Relaxed point defects in TiTeSe3NaLi3 (P21)

Each is one defect in a periodic cell, named by the atoms that it adds and removes. Nearby atoms may have rearranged, and its site needn't be the most stable one. Unless it was free, the lattice is the bulk crystal's, which may come from another functional.

Te in place of one Li atom (Li17Na6Se18Te7Ti6, charge -3), loosely relaxed in r2SCAN+rVV10:
54
Lattice="1.0523 8.0792 -6.4741 9.2895 0 -6.3057 -7.1848 -8.0792 -6.6425" pbc="T T T"
Na 3.712 0.835 -17.857
Se 1.959 -0.495 -16.008
Na 1.28 -3.197 -14.8
Ti -0.026 -0.095 -14.739
Li 2.817 1.642 -14.711
Li 6.174 2.748 -14.556
Te 0.369 2.067 -13.415
Te 0.429 -5.749 -13.174
Se -0.549 -1.803 -13.163
Se 8.055 6.339 -13.009
Se 4.365 2.464 -12.838
Te -4.394 -1.882 -12.742
Te 3.538 -1.753 -12.588
Ti -4.011 -4.011 -11.324
Li 1.096 -2.422 -11.277
Li 6.409 2.24 -11.277
Ti 3.822 4.238 -11.263
Te 1.217 4.728 -11.284
Li 6.196 6.723 -11.28
Ti 3.972 -3.944 -11.245
Li 6.027 -1.443 -11.156
Li -2.037 -1.288 -11.164
Na 2.496 1.006 -11.221
Li -1.562 2.339 -11.248
Li -1.547 -5.954 -11.119
Li 9.628 5.699 -11.123
Se -5.986 -4.407 -10.063
Se 6.075 4.528 -10.052
Se 2.054 -4.496 -9.981
Se -2.121 -3.634 -9.924
Se 5.82 -3.595 -9.795
Se -2.982 -7.759 -9.619
Se 0.596 -0.486 -9.645
Se -3.166 0.532 -9.641
Se 5.669 0.381 -9.493
Se 3.03 3.004 -9.222
Li -3.013 -5.479 -8.361
Li -3.753 -1.821 -8.446
Li 5.324 2.659 -8.286
Na 0.81 4.785 -8.282
Li 4.713 5.92 -8.259
Li -6.416 -6.096 -8.209
Ti -1.244 0.13 -8.24
Li 5.003 -1.762 -8.126
Na 0.58 -2.985 -7.877
Ti 7.47 0.121 -7.939
Li 1.963 1.117 -7.931
Se -1.812 -1.594 -6.823
Te -0.637 2.236 -6.793
Se -4.647 -5.663 -6.451
Te 2.945 -1.543 -6.403
Se 3.693 2.307 -6.096
Na 1.604 0.82 -4.78
Se 0.219 -0.223 -2.644

Te in place of one Li atom (Li17Na6Se18Te7Ti6, charge +2, atomic moments summing to 0.6 μB), loosely relaxed in r2SCAN+rVV10:
54
Lattice="1.0523 8.0792 -6.4741 9.2895 0 -6.3057 -7.1848 -8.0792 -6.6425" pbc="T T T"
Na 3.653 0.884 -17.865
Se 1.974 -0.486 -15.963
Na 1.45 -3.163 -14.748
Ti 0.058 0.039 -14.726
Li 3.401 1.325 -14.681
Li 6.29 2.834 -14.537
Te 0.618 2.276 -13.397
Te 0.571 -5.761 -13.294
Se -0.459 -1.642 -13.142
Se 7.845 6.457 -12.881
Te -4.468 -1.776 -12.781
Se 4.63 2.346 -12.703
Te 3.649 -1.877 -12.557
Ti -3.938 -3.967 -11.468
Li -1.572 -6.104 -11.404
Li 1.158 -2.73 -11.393
Te -1.334 1.479 -11.443
Ti 4.081 4.142 -11.269
Li -2.147 -1.356 -11.174
Li 6.026 6.717 -11.164
Ti 4.236 -3.946 -11.118
Li 6.143 -1.249 -11.067
Na 2.813 0.826 -11.137
Li 9.608 5.67 -11.094
Li 6.581 2.148 -11.004
Se -1.927 -3.693 -10.169
Se -5.715 -4.421 -9.951
Se 2.138 3.606 -10.032
Se 2.353 -4.588 -9.856
Se 5.999 4.49 -9.854
Se 0.519 -0.242 -9.673
Se -2.934 -7.683 -9.599
Se -3.236 0.383 -9.354
Se 5.285 0.429 -9.32
Li -2.993 -5.356 -8.553
Li -3.592 -2.225 -8.357
Na 0.535 -3.039 -8.226
Li 1.732 1.81 -8.17
Li 4.695 6.147 -8.188
Li 5.306 2.742 -8.12
Na 0.489 4.97 -8.111
Li 4.763 -1.826 -8.016
Ti -1.209 0.093 -8.02
Ti 7.242 0.112 -7.963
Se -1.571 -1.802 -6.679
Te -0.635 2.24 -6.671
Se -4.469 -5.709 -6.456
Se 3.565 2.343 -6.364
Te 2.592 -1.767 -6.214
Li 0.178 -2.305 -4.785
Na 1.655 0.911 -4.786
Se -3.157 -3.524 -3.444
Se -0.183 -0.418 -3.007
Li 0.828 1.634 -1.779

Te in place of one Li atom (Li17Na6Se18Te7Ti6, charge -2, atomic moments summing to 0.7 μB), loosely relaxed in r2SCAN+rVV10:
54
Lattice="1.0523 8.0792 -6.4741 9.2895 0 -6.3057 -7.1848 -8.0792 -6.6425" pbc="T T T"
Na 3.681 0.873 -17.854
Se 1.958 -0.441 -15.979
Na 1.379 -3.119 -14.761
Ti -0.002 -0.022 -14.699
Li 2.859 1.667 -14.686
Li 6.266 2.693 -14.587
Te 0.425 2.091 -13.303
Te 0.394 -5.667 -13.204
Se -0.515 -1.751 -13.163
Se 8.002 6.454 -12.957
Se 4.454 2.523 -12.856
Te -4.409 -1.817 -12.776
Te 3.645 -1.79 -12.64
Ti -4.032 -3.972 -11.39
Ti 4.063 -3.965 -11.264
Li 1.178 -2.417 -11.304
Ti 3.96 4.338 -11.344
Li -1.603 -5.963 -11.206
Li -2.027 -1.318 -11.162
Na 2.741 0.895 -11.202
Li -1.643 2.118 -11.221
Li 6.466 2.246 -11.245
Te 1.331 4.844 -11.168
Li 6.174 6.776 -11.233
Li 6.081 -1.399 -11.141
Li 9.622 5.768 -11.112
Se 2.141 -4.497 -10.002
Se -2.13 -3.65 -9.967
Se 6.062 4.555 -10.012
Se -2.963 -7.695 -9.603
Se 0.698 -0.494 -9.643
Se -3.097 0.434 -9.565
Se 5.511 0.426 -9.473
Se 2.782 3.178 -9.413
Li -2.936 -5.443 -8.314
Li -3.541 -1.947 -8.344
Li 5.22 2.75 -8.289
Li -6.441 -6.053 -8.229
Li 5.019 -1.838 -8.16
Ti -1.121 0.077 -8.195
Na 0.648 4.922 -8.18
Li 4.727 6.062 -8.246
Na 0.635 -3.082 -7.951
Li 1.94 1.184 -7.969
Ti 7.364 0.216 -7.935
Te -0.597 2.249 -6.794
Se -1.57 -1.673 -6.68
Se -4.641 -5.709 -6.469
Te 2.951 -1.524 -6.445
Se 3.634 2.345 -6.218
Na 1.611 0.835 -4.778
Se -3.35 -3.641 -3.529
Se 1.192 3.689 -3.487
Se 0.084 -0.137 -2.678

Te in place of one Ti atom (Li18Na6Se18Te7Ti5, charge +2), loosely relaxed in r2SCAN+rVV10:
54
Lattice="1.0523 8.0792 -6.4741 9.2895 0 -6.3057 -7.1848 -8.0792 -6.6425" pbc="T T T"
Na 3.591 0.936 -17.861
Se 2.054 -0.472 -15.874
Li 5.694 2.854 -15.04
Na 1.482 -3.179 -14.655
Ti 0.122 0.042 -14.592
Li 2.982 1.62 -14.547
Te 0.475 -5.813 -13.284
Te 0.534 2.257 -13.255
Se -0.421 -1.706 -13.077
Se 7.777 6.376 -12.971
Te -4.539 -1.799 -12.902
Se 4.838 2.228 -12.756
Te 3.637 -1.725 -12.567
Ti -4.088 -3.98 -11.564
Li -1.66 2.083 -11.467
Li -2.223 -1.399 -11.384
Ti 4.186 -3.941 -11.35
Li 1.238 -2.47 -11.282
Na 2.647 0.983 -11.27
Ti 4.251 4.033 -11.276
Li -1.51 -5.953 -11.172
Li 6.091 6.727 -11.155
Li 9.464 5.845 -11.149
Li 6.061 -1.245 -11.041
Li 6.667 2.048 -10.921
Se -2.34 -3.59 -9.993
Se 2.381 -4.529 -9.901
Se 2.352 3.603 -9.912
Se 6.159 4.455 -9.89
Se -2.932 0.404 -9.735
Se -2.831 -7.706 -9.533
Se 0.977 -0.406 -9.29
Se 5.174 0.408 -9.308
Li -3.683 -1.861 -8.396
Li -2.866 -5.445 -8.283
Na 0.473 -3.194 -8.155
Li 4.76 -1.948 -8.155
Li 5.307 2.757 -8.181
Na 0.407 4.906 -8.194
Li 4.824 6.09 -8.174
Li 2.171 1.708 -8.087
Ti 7.164 0.081 -7.987
Te -1.036 0.344 -8
Se -1.619 -1.731 -6.708
Se -4.721 -5.692 -6.616
Te 2.675 -1.919 -6.218
Se 3.77 2.288 -6.243
Te -0.163 2.49 -5.965
Li 0.275 -2.377 -4.77
Na 2.006 0.604 -4.601
Se -3.126 -3.677 -3.693
Se 1.019 3.449 -3.745
Se -0.273 -0.433 -3.071
Li 0.721 1.575 -1.715

Te in place of one Ti atom (Li18Na6Se18Te7Ti5, charge -2), loosely relaxed in r2SCAN+rVV10:
54
Lattice="1.0523 8.0792 -6.4741 9.2895 0 -6.3057 -7.1848 -8.0792 -6.6425" pbc="T T T"
Na 3.728 0.734 -17.944
Se 1.79 -0.557 -16.142
Li 3.57 1.223 -14.943
Ti 0.032 0.044 -14.651
Na 1.66 -3.052 -14.589
Li 6.592 2.291 -14.469
Te 0.519 -5.751 -13.415
Te 0.55 2.079 -13.218
Se -0.502 -1.7 -13.134
Se 7.844 6.583 -12.979
Se 4.642 2.4 -12.777
Te 3.596 -1.706 -12.466
Ti -3.909 -3.997 -11.47
Li -1.458 -6.009 -11.267
Ti 4.243 4.158 -11.258
Li 9.512 5.352 -11.285
Ti 3.986 -3.978 -11.228
Li -2.319 -1.215 -11.246
Li 0.988 -2.374 -11.121
Li 6.093 -1.564 -11.068
Na 2.67 1.005 -11.148
Li -1.947 1.943 -11.111
Li 6.663 2.206 -11.141
Li 6.342 6.813 -10.932
Se -1.936 -3.611 -10.185
Se 2.006 -4.608 -10.113
Se -5.682 -4.397 -9.966
Se 2.34 3.717 -9.905
Se 6.163 4.457 -9.853
Se 5.812 -3.732 -9.685
Se -3.446 0.398 -9.681
Se -2.983 -7.606 -9.5
Se 5.365 0.413 -9.503
Se 0.879 -0.381 -9.307
Li -6.286 -6.349 -8.394
Na 0.274 5.042 -8.41
Li -2.8 -5.196 -8.257
Li -3.272 -1.653 -8.226
Li 5.246 2.698 -8.23
Li 4.764 6.14 -8.2
Li 4.807 -1.88 -8.112
Ti 7.272 0.172 -8.084
Li 1.748 1.936 -8.068
Na 0.765 -3.283 -7.976
Te -0.6 -0.126 -7.171
Se -4.68 -5.603 -6.541
Se -1.578 -2.529 -6.457
Te -0.512 2.847 -6.529
Se 3.702 2.25 -6.303
Te 2.664 6.122 -6.316
Te 2.847 -1.738 -6.083
Na 1.584 1.023 -4.864
Li 0.35 -2.242 -4.847
Se -0.092 -0.377 -3.048

Te in place of one Ti atom (Li18Na6Se18Te7Ti5, charge +1, atomic moments summing to 0.6 μB), loosely relaxed in r2SCAN+rVV10:
54
Lattice="1.0523 8.0792 -6.4741 9.2895 0 -6.3057 -7.1848 -8.0792 -6.6425" pbc="T T T"
Na 3.669 0.903 -17.855
Se 1.982 -0.447 -15.909
Li 5.695 2.807 -15.04
Na 1.531 -3.155 -14.63
Ti 0.081 0.044 -14.586
Li 2.964 1.608 -14.58
Te 0.495 -5.824 -13.269
Te 0.497 2.232 -13.232
Se -0.436 -1.708 -13.072
Se 7.789 6.372 -12.95
Se 4.773 2.253 -12.758
Te 3.652 -1.694 -12.575
Ti -4.074 -3.968 -11.517
Li -2.27 -1.345 -11.375
Li -1.747 2.051 -11.432
Ti 4.162 -3.92 -11.345
Na 2.639 0.994 -11.26
Ti 4.238 4.042 -11.254
Li -1.515 -5.945 -11.19
Li 1.242 -2.342 -11.215
Li 6.071 -1.268 -11.053
Li 9.503 5.806 -11.134
Li 6.113 6.724 -11.113
Li 6.673 2.056 -10.996
Se -2.252 -3.575 -10.011
Se 2.345 -4.514 -9.919
Se 2.333 3.622 -9.901
Se 6.161 4.436 -9.878
Se -3.118 0.428 -9.762
Se -2.877 -7.698 -9.519
Se 1.194 -0.472 -9.267
Se 5.248 0.405 -9.324
Li -3.607 -1.876 -8.386
Li -2.868 -5.397 -8.305
Li 5.327 2.729 -8.163
Na 0.359 4.853 -8.18
Li 4.808 6.076 -8.162
Na 0.473 -3.206 -8.133
Li 4.769 -1.94 -8.15
Te -0.971 0.195 -8.098
Li 2.102 1.727 -8.06
Ti 7.208 0.074 -7.971
Se -4.726 -5.632 -6.64
Se -1.579 -1.794 -6.632
Te 2.637 6.246 -6.277
Te 2.695 -1.901 -6.167
Te -0.236 2.251 -6.223
Se 3.752 2.311 -6.248
Li 0.275 -2.349 -4.757
Na 1.967 0.68 -4.621
Se -3.164 -3.672 -3.667
Se 1.063 3.535 -3.725
Se -0.215 -0.431 -3.021
Li 0.727 1.696 -1.778

Te in place of one Ti atom (Li18Na6Se18Te7Ti5, charge -1, atomic moments summing to 0.6 μB), loosely relaxed in r2SCAN+rVV10:
54
Lattice="1.0523 8.0792 -6.4741 9.2895 0 -6.3057 -7.1848 -8.0792 -6.6425" pbc="T T T"
Na 3.716 0.78 -17.898
Se 1.839 -0.503 -16.055
Li 3.637 1.198 -14.879
Na 1.59 -3.07 -14.602
Ti 0.027 0.053 -14.608
Li 6.54 2.505 -14.521
Te 0.514 -5.763 -13.364
Se -0.51 -1.722 -13.127
Te 0.452 2.101 -13.118
Se 7.808 6.536 -12.964
Se 4.64 2.456 -12.802
Te 3.592 -1.729 -12.494
Ti -3.923 -3.971 -11.457
Li -1.475 -6.005 -11.251
Li -2.271 -1.232 -11.282
Ti 4.035 -3.976 -11.228
Li 1.026 -2.458 -11.161
Na 2.692 1.007 -11.232
Li -1.836 2.003 -11.2
Ti 4.221 4.186 -11.24
Li 9.499 5.458 -11.222
Li 6.084 -1.467 -11.095
Li 6.639 2.19 -11.132
Li 6.29 6.828 -10.954
Se -1.953 -3.601 -10.154
Se 2.104 -4.64 -10.049
Se -5.708 -4.367 -9.953
Se 2.322 3.703 -9.906
Se 6.163 4.476 -9.866
Se -3.284 0.384 -9.604
Se -2.967 -7.609 -9.491
Se 5.331 0.438 -9.472
Se 1.166 -0.533 -9.326
Li -6.323 -6.348 -8.367
Li -3.502 -1.935 -8.396
Li -2.828 -5.246 -8.262
Na 0.336 5.042 -8.309
Li 5.277 2.727 -8.206
Li 4.742 6.147 -8.195
Li 4.746 -1.879 -8.116
Ti 7.24 0.156 -8.057
Li 1.859 1.873 -8.077
Na 0.761 -3.391 -7.927
Te -0.707 -0.121 -7.606
Se -1.614 -2.372 -6.561
Se -4.68 -5.635 -6.522
Te -0.482 2.691 -6.54
Se 3.705 2.288 -6.286
Te 2.651 6.181 -6.266
Te 2.742 -1.691 -6.042
Li 0.267 -2.294 -4.797
Na 1.638 1.034 -4.779
Se -3.379 -3.677 -3.442
Se -0.131 -0.375 -3.045

Na in place of one Se atom (Li18Na7Se17Te6Ti6, charge +1), loosely relaxed in r2SCAN+rVV10:
54
Lattice="1.0523 8.0792 -6.4741 9.2895 0 -6.3057 -7.1848 -8.0792 -6.6425" pbc="T T T"
Na 3.741 0.91 -17.656
Se 1.791 -0.444 -15.977
Li 6.32 2.508 -14.819
Li 2.842 1.761 -14.625
Na 1.579 -3.245 -14.499
Ti -0.028 0.036 -14.531
Na 6.805 5.034 -13.376
Te 0.478 2.207 -13.162
Te 0.438 -6.019 -13.113
Se -0.501 -1.827 -13.136
Se 4.737 2.455 -12.883
Te -4.601 -1.765 -12.702
Te 3.763 -1.714 -12.591
Ti -4.06 -3.959 -11.371
Ti 4.174 -3.925 -11.265
Li 1.243 -2.268 -11.285
Li -2.155 -1.422 -11.314
Na 2.773 1.058 -11.276
Li -1.651 2.106 -11.301
Ti 4.383 4.183 -11.287
Li -1.644 -5.953 -11.18
Li 6.706 1.931 -11.134
Li 6.186 -1.362 -11.022
Li 9.602 5.655 -10.877
Li 6.494 6.943 -10.834
Se 6.45 4.421 -10.087
Se -2.125 -3.635 -9.966
Se 2.278 -4.322 -9.894
Se 2.544 3.76 -9.87
Se -2.771 0.309 -9.595
Se -3.014 -7.689 -9.431
Se 1.109 -0.409 -9.385
Se 5.183 0.407 -9.417
Li 3.44 -1.628 -8.99
Li -6.423 -6.483 -8.281
Li -2.989 -5.368 -8.269
Li -3.344 -1.93 -8.234
Li 2.007 1.81 -8.168
Li 5.394 2.74 -8.194
Na 0.67 5.046 -8.159
Na 0.35 -3.191 -8.131
Ti -0.865 0.118 -8.141
Ti 7.166 0.055 -8.094
Li 4.643 6.098 -8.136
Te -0.512 2.366 -6.864
Se -1.356 -1.573 -6.562
Se -4.701 -5.712 -6.451
Se 3.65 2.432 -6.292
Te 2.989 -1.69 -6.135
Li 0.454 -2.295 -4.795
Na 1.674 0.929 -4.803
Se -3.201 -3.651 -3.522
Se 1.25 3.546 -3.409
Se -0.189 -0.453 -3.068

Na in place of one Se atom (Li18Na7Se17Te6Ti6, charge +3), relaxed in r2SCAN+rVV10:
54
Lattice="1.0523 8.0792 -6.4741 9.2895 0 -6.3057 -7.1848 -8.0792 -6.6425" pbc="T T T"
Na 3.517 1.138 -17.935
Se 2.218 -0.403 -15.875
Na 1.365 -3.206 -14.748
Ti 0.205 0.013 -14.709
Li 2.957 1.87 -14.743
Li 6.919 3.765 -13.825
Te 0.64 2.183 -13.316
Se -0.359 -1.721 -13.185
Se 7.702 6.161 -13.077
Se 4.753 2.511 -12.93
Te 3.849 -1.689 -12.642
Te -4.378 -1.46 -12.639
Li -1.423 2.442 -11.595
Ti -4.169 -3.806 -11.517
Li -1.793 -5.914 -11.433
Li 1.403 -2.281 -11.388
Ti 4.042 4.186 -11.392
Ti 4.256 -3.901 -11.329
Na 2.731 0.88 -11.304
Li 6.107 6.772 -11.252
Li -1.829 -1.497 -11.184
Li 9.511 5.97 -11.13
Li 6.349 -1.366 -10.959
Li 6.579 2.147 -10.95
Se 2.325 -4.355 -10.069
Se 2.175 3.563 -10.105
Se -2.334 -3.718 -10.003
Se 5.897 4.526 -9.939
Se -2.764 -7.716 -9.672
Se 0.458 -0.446 -9.637
Se 5.201 0.391 -9.434
Na 0.147 -3.433 -8.602
Li 4.501 -1.925 -8.419
Li -2.701 -5.617 -8.335
Li -4.506 -3.459 -8.327
Li 1.73 1.834 -8.301
Li 5.179 2.717 -8.213
Li 4.771 6.252 -8.113
Ti 7.11 -0.017 -8.031
Na 0.911 5.076 -7.958
Na -3.237 0.178 -7.728
Ti 0.1 -0.531 -7.307
Se -1.59 -2.035 -6.766
Se -4.602 -5.6 -6.664
Te 7.515 2.199 -6.706
Te -0.561 1.867 -6.602
Se 3.402 2.565 -6.461
Te 2.437 -1.634 -6.296
Li -0.06 -2.518 -4.731
Na 1.898 0.954 -4.545
Se -3.138 -3.724 -3.564
Se 1.074 3.713 -3.604
Se -0.281 -0.449 -3.068
Li 0.646 1.737 -1.768

Na in place of one Se atom (Li18Na7Se17Te6Ti6, charge +2, atomic moments summing to 0.7 μB), relaxed in r2SCAN+rVV10:
54
Lattice="1.0523 8.0792 -6.4741 9.2895 0 -6.3057 -7.1848 -8.0792 -6.6425" pbc="T T T"
Na 3.748 0.919 -17.61
Se 1.673 -0.404 -16.042
Li 6.273 2.503 -14.883
Li 2.794 1.765 -14.641
Ti -0.103 0.034 -14.519
Na 1.601 -3.306 -14.428
Na 6.756 4.886 -13.361
Se -0.542 -1.874 -13.166
Te 0.466 2.213 -13.163
Te 0.464 -6.036 -13.149
Se 4.725 2.489 -12.922
Te -4.74 -1.803 -12.642
Te 3.758 -1.701 -12.598
Li -2.202 -1.413 -11.362
Ti -4.06 -3.997 -11.341
Li 1.222 -2.246 -11.3
Na 2.761 1.098 -11.301
Li 6.712 1.927 -11.252
Li -1.598 2.117 -11.26
Ti 4.472 4.211 -11.306
Li -1.596 -5.957 -11.15
Ti 4.194 -3.893 -11.243
Li 6.203 -1.342 -11.064
Li 9.609 5.577 -10.662
Li 6.314 6.923 -10.715
Se 6.588 4.404 -10.189
Se -5.874 -4.608 -9.959
Se -2.111 -3.622 -9.982
Se 2.297 -4.308 -9.888
Se 2.701 3.801 -9.811
Se -2.762 0.298 -9.607
Se 5.194 0.482 -9.497
Se 1.125 -0.397 -9.406
Se -3.139 -7.678 -9.335
Li 3.439 -1.629 -9.035
Li -3.029 -5.313 -8.256
Li -6.299 -6.601 -8.234
Na 0.317 -3.197 -8.184
Li -3.332 -1.927 -8.225
Ti -0.848 0.126 -8.168
Ti 7.175 0.139 -8.206
Li 2.06 1.786 -8.161
Li 5.367 2.833 -8.229
Na 0.701 4.969 -8.241
Li 4.476 6.16 -8.016
Te -0.485 2.378 -6.891
Se -1.321 -1.559 -6.573
Se -4.674 -5.702 -6.38
Se 3.682 2.405 -6.264
Te 3.05 -1.643 -6.155
Li 0.511 -2.316 -4.839
Na 1.639 0.929 -4.827
Se -3.185 -3.585 -3.482
Se -0.173 -0.503 -3.077

Na in place of one Te atom (Li18Na7Se18Te5Ti6, charge +1), loosely relaxed in r2SCAN+rVV10:
54
Lattice="1.0523 8.0792 -6.4741 9.2895 0 -6.3057 -7.1848 -8.0792 -6.6425" pbc="T T T"
Na 3.812 0.96 -17.707
Se 2.061 -0.385 -15.853
Li 5.785 2.739 -15.083
Na 1.604 -3.161 -14.606
Ti 0.12 0.078 -14.598
Li 2.985 1.755 -14.579
Te 0.523 2.318 -13.293
Te 0.392 -5.956 -13.109
Se -0.335 -1.678 -13.055
Se 7.87 6.065 -12.993
Te -4.451 -1.707 -12.821
Se 5.03 2.219 -12.708
Te 3.818 -1.745 -12.643
Ti -4.264 -3.939 -11.465
Ti 4.257 -3.936 -11.352
Na 2.684 0.907 -11.428
Li -1.657 1.983 -11.42
Ti 4.317 4.009 -11.258
Li -1.764 -5.936 -11.216
Li 1.448 -2.251 -11.231
Li -2.1 -1.434 -11.228
Li 9.576 5.979 -11.082
Li 6.192 6.633 -11.113
Li 6.136 -1.342 -10.976
Li 6.503 1.703 -10.577
Se 2.381 3.506 -9.986
Se 2.449 -4.399 -9.853
Se -2.42 -3.66 -9.94
Se 6.193 4.328 -9.79
Se -2.987 0.424 -9.676
Se -2.856 -7.768 -9.556
Se 0.998 -0.382 -9.517
Se 5.038 0.261 -9.089
Li 2.422 1.407 -8.364
Li -2.911 -5.5 -8.29
Na 0.286 -3.03 -8.284
Ti -0.998 0.141 -8.339
Na 0.879 5.182 -8.277
Li 4.718 -2.22 -8.185
Li -3.358 -1.836 -8.22
Li 4.903 6.083 -8.094
Li 5.281 2.697 -8.008
Ti 7.093 -0.036 -7.848
Se -4.742 -5.678 -6.635
Se -1.383 -1.32 -6.501
Na -1.149 3.126 -6.387
Se 3.468 2.386 -6.293
Te 2.726 -1.949 -6.185
Li 0.226 -2.646 -4.978
Na 1.69 0.687 -4.834
Se 0.779 3.536 -3.91
Se -3.067 -3.744 -3.674
Se -0.465 -0.254 -3.125
Li 0.614 1.775 -1.79

Li in place of one Se atom (Li19Na6Se17Te6Ti6, charge +1), loosely relaxed in r2SCAN+rVV10:
54
Lattice="1.0523 8.0792 -6.4741 9.2895 0 -6.3057 -7.1848 -8.0792 -6.6425" pbc="T T T"
Na 3.592 1.056 -17.874
Se 2.287 -0.39 -15.773
Na 1.452 -3.154 -14.748
Ti 0.189 0.06 -14.726
Li 2.841 1.925 -14.687
Li 6.511 2.82 -14.423
Li 5.274 -0.089 -13.898
Te 0.504 -5.775 -13.362
Te 0.461 2.281 -13.399
Se -0.412 -1.668 -13.238
Se 7.916 6.433 -12.906
Se 4.625 2.18 -12.847
Te -4.309 -1.562 -12.64
Te 3.592 -1.806 -12.481
Li -1.627 -6.056 -11.508
Ti -3.922 -3.867 -11.47
Na 2.494 0.908 -11.354
Ti 4.051 4.046 -11.411
Li 1.135 -2.423 -11.316
Li 5.994 6.582 -11.316
Ti 4.189 -3.979 -11.192
Li -1.302 2.184 -11.186
Li -1.867 -1.32 -11.104
Li 6.594 2.038 -11.077
Li 6.092 -1.377 -10.982
Li 9.704 5.895 -11.029
Se -1.952 -3.765 -10.151
Se 2.114 3.627 -10.116
Se 2.222 -4.424 -9.976
Se -5.728 -4.327 -9.981
Se 5.95 4.392 -9.985
Se 0.293 -0.17 -9.85
Se -2.728 -7.788 -9.777
Se 5.292 0.372 -9.339
Li -2.841 -5.638 -8.547
Li -6.325 -6.342 -8.358
Na 0.279 -3.004 -8.273
Li 1.75 1.808 -8.247
Li 5.307 2.689 -8.199
Li 4.797 6.179 -8.232
Li 4.83 -1.939 -8.093
Li -4.087 -3.25 -8.024
Ti 7.272 0.085 -8.007
Na 0.759 5.051 -8.002
Ti -0.986 0.19 -7.872
Se -1.954 -1.724 -6.826
Te -0.483 2.397 -6.556
Se -4.501 -5.62 -6.517
Se 3.534 2.496 -6.445
Te 2.555 -1.843 -6.329
Li 0.068 -2.281 -4.897
Na 1.793 0.9 -4.804
Se -3.185 -3.659 -3.479
Se -0.117 -0.398 -3.031

Li in place of one Se atom (Li19Na6Se17Te6Ti6, charge +2, atomic moments summing to 0.8 μB), loosely relaxed in r2SCAN+rVV10:
54
Lattice="1.0523 8.0792 -6.4741 9.2895 0 -6.3057 -7.1848 -8.0792 -6.6425" pbc="T T T"
Na 3.573 1.009 -17.909
Se 2.194 -0.454 -15.865
Na 1.395 -3.203 -14.826
Ti 0.163 0.021 -14.746
Li 2.89 1.829 -14.734
Li 6.769 3.734 -13.751
Li 5.443 -0.068 -13.493
Te 0.473 -5.848 -13.388
Te 0.531 2.229 -13.413
Se -0.434 -1.728 -13.273
Se 7.785 6.274 -13.033
Se 4.735 2.291 -12.934
Te -4.345 -1.574 -12.663
Te 3.577 -1.799 -12.503
Li -1.609 -6.013 -11.453
Ti -3.942 -3.864 -11.47
Li 1.096 -2.587 -11.437
Na 2.547 0.89 -11.354
Ti 4.061 4.062 -11.434
Li -1.319 2.371 -11.348
Li 5.988 6.662 -11.334
Ti 4.136 -4 -11.202
Li -1.83 -1.352 -11.181
Li 9.634 5.841 -11.102
Li 6.631 2.026 -11.033
Li 6.165 -1.465 -10.889
Se 2.146 -4.498 -10.052
Se -1.996 -3.732 -10.12
Se 2.138 3.606 -10.148
Se -5.763 -4.357 -10.013
Se 5.954 4.431 -10.025
Se -2.777 -7.766 -9.753
Se 0.294 -0.173 -9.83
Se 5.258 0.404 -9.416
Li -2.798 -5.618 -8.497
Li -6.354 -6.373 -8.38
Na 0.281 -3.111 -8.314
Li 4.619 -1.821 -8.25
Li 1.841 1.849 -8.25
Li 5.298 2.716 -8.217
Li 4.749 6.19 -8.231
Li -4.227 -3.293 -8.074
Ti 7.206 0.02 -8.052
Na 0.817 5.059 -8.032
Ti -0.739 0.081 -7.716
Se -1.912 -1.767 -6.763
Se -4.516 -5.625 -6.538
Te -0.385 2.345 -6.477
Te 2.505 -1.824 -6.359
Se 3.572 2.496 -6.429
Li 0.061 -2.311 -4.921
Na 1.887 0.886 -4.719
Se -3.287 -3.721 -3.431
Se -0.19 -0.425 -3.085

Li in place of one Te atom (Li19Na6Se18Te5Ti6, charge +1), loosely relaxed in r2SCAN+rVV10:
54
Lattice="1.0523 8.0792 -6.4741 9.2895 0 -6.3057 -7.1848 -8.0792 -6.6425" pbc="T T T"
Na 3.807 0.974 -17.667
Se 2.085 -0.377 -15.81
Li 5.992 2.864 -14.895
Na 1.476 -3.135 -14.623
Ti 0.147 0.124 -14.574
Li 3.048 1.8 -14.553
Te 0.528 2.376 -13.304
Te 0.302 -5.855 -13.072
Se -0.366 -1.589 -13.006
Se 7.722 6.189 -13.008
Te -4.579 -1.762 -12.868
Te 3.808 -1.784 -12.686
Se 4.912 2.221 -12.666
Na 2.62 0.882 -11.469
Ti -4.369 -3.923 -11.434
Li -1.61 2.019 -11.417
Ti 4.296 -3.939 -11.348
Li 1.457 -2.325 -11.26
Li -1.858 -5.9 -11.236
Li -2.216 -1.368 -11.243
Ti 4.228 3.99 -11.204
Li 9.419 5.98 -11.121
Li 6.086 6.621 -11.122
Li 6.105 -1.232 -11.044
Li 6.705 1.977 -10.739
Se -2.49 -3.628 -9.967
Se 2.294 3.482 -9.928
Se 2.521 -4.363 -9.812
Se 6.069 4.419 -9.72
Se -2.813 -7.721 -9.551
Se -2.866 0.536 -9.611
Se 1.032 -0.483 -9.53
Se 5.056 0.384 -9.193
Li 2.569 1.203 -8.422
Na 0.531 5.132 -8.357
Li -2.926 -5.452 -8.271
Na 0.285 -3.052 -8.297
Ti -0.866 0.191 -8.278
Li 4.641 -2.08 -8.244
Li -3.324 -1.718 -8.211
Li 4.876 6.159 -8.051
Li 5.137 2.755 -7.997
Ti 7.034 0.07 -7.843
Se -4.738 -5.72 -6.61
Se -1.35 -1.305 -6.507
Se 3.212 2.335 -6.27
Li 0.548 2.472 -6.264
Te 2.653 -1.99 -6.177
Li 0.166 -2.702 -4.977
Na 1.944 0.423 -4.427
Se 0.661 3.538 -3.906
Se -3.003 -3.656 -3.735
Se -0.468 -0.215 -3.042
Li 0.537 1.841 -1.71
